Relaxed structures: Si0.71875Ge0.28125/Si0.8125Ge0.1875 on Si(001)

Each layer is strained to the substrate's lattice, and an alloy is one quasirandom cell.

A superlattice of the two layers (Ge20Si76), relaxed in r2SCAN:
96
Lattice="7.682 0 0 0 7.682 0 0 0 33.0642" pbc="T T T"
Si 0.005 0.001 0.715
Ge 3.836 0 0.707
Si 0.011 3.838 0.701
Si 3.829 3.839 0.692
Si 5.76 3.815 2.041
Si 5.784 0.026 2.081
Si 1.921 3.843 2.066
Si 1.898 7.678 2.107
Si 1.918 1.937 3.44
Si 5.764 1.93 3.447
Si 1.916 5.744 3.445
Ge 5.766 5.753 3.443
Si 3.835 1.946 4.802
Si 0.006 1.95 4.806
Si 0.028 5.732 4.828
Si 3.813 5.735 4.814
Ge 0.04 0.004 6.196
Si 3.852 3.843 6.188
Si 7.672 3.837 6.196
Ge 3.801 7.68 6.188
Si 5.762 3.846 7.55
Ge 1.921 3.842 7.6
Si 1.925 7.681 7.65
Ge 5.758 7.677 7.6
Si 1.942 1.91 8.995
Ge 5.74 1.961 8.993
Ge 5.765 5.72 9.018
Si 1.918 5.772 9.019
Ge 0.031 1.926 10.408
Si 3.813 1.951 10.385
Si 3.816 5.732 10.391
Si 0.026 5.755 10.413
Ge 3.834 0.004 11.763
Si 3.825 3.838 11.774
Si 0.015 3.862 11.797
Si 0.008 7.661 11.787
Si 5.782 0.019 13.139
Si 5.757 3.823 13.124
Si 1.924 3.843 13.159
Si 1.901 7.68 13.173
Si 1.916 1.927 14.521
Si 5.766 1.92 14.51
Si 1.922 5.755 14.522
Ge 5.76 5.763 14.522
Si 3.842 1.92 15.875
Si 7.681 1.926 15.885
Si 0.029 5.758 15.903
Si 3.812 5.763 15.903
Si 0.032 0.003 17.244
Si 3.809 0.005 17.243
Si 3.856 3.838 17.242
Si 7.667 3.84 17.253
Si 1.922 0.007 18.643
Ge 1.924 3.834 18.646
Si 5.758 3.863 18.613
Ge 5.76 7.66 18.609
Si 1.923 1.897 20.038
Ge 5.759 1.945 20.027
Si 5.758 5.739 20.012
Si 1.924 5.785 20.023
Si 0.022 1.92 21.404
Si 3.819 1.919 21.417
Si 3.846 5.762 21.382
Si 7.677 5.761 21.369
Si 0.002 3.85 22.742
Si 7.677 7.672 22.743
Si 3.839 3.85 22.759
Si 3.847 7.673 22.76
Si 5.77 3.842 24.118
Si 1.913 3.87 24.1
Si 1.913 7.653 24.1
Si 5.77 7.681 24.118
Ge 1.895 1.924 25.477
Si 5.786 1.916 25.479
Si 1.896 5.759 25.476
Si 5.785 5.765 25.477
Ge 3.868 1.921 26.894
Si 7.657 1.919 26.886
Si 0.002 5.764 26.858
Ge 3.838 5.762 26.863
Si 7.657 3.85 28.225
Si 0.021 7.674 28.233
Si 3.865 3.852 28.28
Si 3.817 7.672 28.278
Ge 1.905 3.844 29.636
Si 5.777 3.872 29.626
Ge 5.77 7.649 29.631
Si 1.909 7.678 29.64
Si 1.909 1.899 31.02
Ge 5.771 1.948 31.031
Si 5.772 5.735 31.042
Si 1.909 5.782 31.032
Si 0.03 1.917 32.418
Si 3.81 1.941 32.385
Si 3.838 5.739 32.376
Si 0.002 5.763 32.411
